Relaxed surfaces of MgSb2O4 (P42/mbc)

Miller indices refer to the conventional cell with roughly a = 8.6 Å, c = 5.9 Å. A slab's termination, or an adsorbate's site, needn't be the most stable one. Unless it was free, the lattice is the bulk crystal's, which may come from another functional.

A (110) slab (8 Mg, 32 O and 16 Sb atoms), relaxed in r2SCAN:
56
Lattice="5.9578 0 0 0 12.0288 0 0 0 28.0979" pbc="T T F"
O 1.489 3.007 7.099
O 4.468 3.007 7.099
Sb 0 2.097 7.983
Sb 2.979 3.917 7.983
O 2.979 2.798 9.593
O 0 3.216 9.593
Sb 2.979 0.003 9.931
Sb 0 6.012 9.931
Mg 1.489 3.007 10.942
Mg 4.468 3.007 10.942
O 2.979 7.673 10.864
O 0 10.37 10.864
O 1.503 0.854 10.989
O 4.455 0.854 10.989
O 1.476 5.161 10.989
O 4.482 5.161 10.989
O 0 7.657 10.98
O 2.979 10.386 10.98
Mg 1.489 9.022 11.15
Mg 4.468 9.022 11.15
Sb 2.979 6.074 11.943
Sb 0 11.969 11.943
O 0 2.802 12.381
O 2.979 3.213 12.381
O 1.489 9.022 13.233
O 4.468 9.022 13.233
Sb 2.979 2.051 13.899
Sb 0 3.963 13.899
Sb 0 8.066 14.199
Sb 2.979 9.978 14.199
O 1.489 3.007 14.865
O 4.468 3.007 14.865
O 2.979 8.816 15.717
O 0 9.227 15.717
Sb 0 0.06 16.155
Sb 2.979 5.955 16.155
Mg 1.489 3.007 16.948
Mg 4.468 3.007 16.948
O 2.979 1.643 17.118
O 0 4.372 17.118
O 1.476 6.868 17.109
O 4.482 6.868 17.109
O 1.503 11.175 17.109
O 4.455 11.175 17.109
O 0 1.659 17.233
O 2.979 4.355 17.233
Mg 1.489 9.022 17.156
Mg 4.468 9.022 17.156
Sb 0 6.017 18.167
Sb 2.979 12.026 18.167
O 0 8.813 18.505
O 2.979 9.231 18.505
Sb 2.979 8.112 20.114
Sb 0 9.931 20.114
O 1.489 9.022 20.999
O 4.468 9.022 20.999

A (100) slab (8 Mg, 32 O and 16 Sb atoms), relaxed in r2SCAN:
56
Lattice="5.9578 0 0 0 8.5057 0 0 0 32.6053" pbc="T T F"
O 1.481 6.571 6.847
O 4.476 6.571 6.847
Sb 0 5.296 6.932
Sb 2.979 6.817 8.077
O 2.979 5.017 8.827
O 0 5.115 8.884
Mg 1.487 4.379 9.969
Mg 4.471 4.379 9.969
O 0 3.2 10.771
O 2.979 3.376 10.962
Sb 2.979 1.477 11.309
O 1.477 5.866 11.427
O 4.481 5.866 11.427
Sb 0 7.225 11.393
O 1.493 1.563 12.655
O 4.465 1.563 12.655
Sb 0 2.905 12.666
Sb 2.979 5.844 12.757
O 2.979 7.745 13.044
O 0 7.476 13.302
Mg 1.487 0.09 14.179
Mg 4.471 0.09 14.179
O 0 1.211 15.042
O 2.979 0.931 15.321
Sb 2.979 2.844 15.59
Sb 0 5.732 15.654
O 1.491 7.072 15.671
O 4.467 7.072 15.671
O 1.491 2.819 16.934
O 4.467 2.819 16.934
Sb 0 1.479 16.952
Sb 2.979 7.097 17.015
O 2.979 5.184 17.284
O 0 5.464 17.564
Mg 1.487 4.343 18.426
Mg 4.471 4.343 18.426
O 0 3.223 19.303
O 2.979 3.493 19.561
Sb 2.979 1.591 19.849
Sb 0 7.158 19.939
O 1.493 5.815 19.95
O 4.465 5.815 19.95
O 1.477 1.613 21.178
O 4.481 1.613 21.178
Sb 0 2.972 21.212
Sb 2.979 5.73 21.296
O 2.979 7.629 21.644
O 0 7.453 21.834
Mg 1.487 0.126 22.636
Mg 4.471 0.126 22.636
O 0 0.862 23.721
O 2.979 0.765 23.778
Sb 2.979 2.564 24.529
Sb 0 1.043 25.673
O 1.481 2.318 25.759
O 4.476 2.318 25.759
